Relaxed crystal structures

Ca4Al6O12Se (I-43m), relaxed in r2SCAN:
{"group": "I-43m", "cell": {"a": 9.073}, "sites": [["Ca", "8c", 0.184, 0.184, 0.184], ["Al", "12d", 0.25, 0.5, 0], ["O", "24g", 0.1475, 0.1475, 0.4292], ["Se", "2a", 0, 0, 0]]}

Mg4Al6O12Se (I-43m), relaxed in r2SCAN:
{"group": "I-43m", "cell": {"a": 8.599}, "sites": [["Mg", "8c", 0.1753, 0.1753, 0.1753], ["Al", "12d", 0.25, 0.5, 0], ["O", "24g", 0.1384, 0.1384, 0.3993], ["Se", "2a", 0, 0, 0]]}
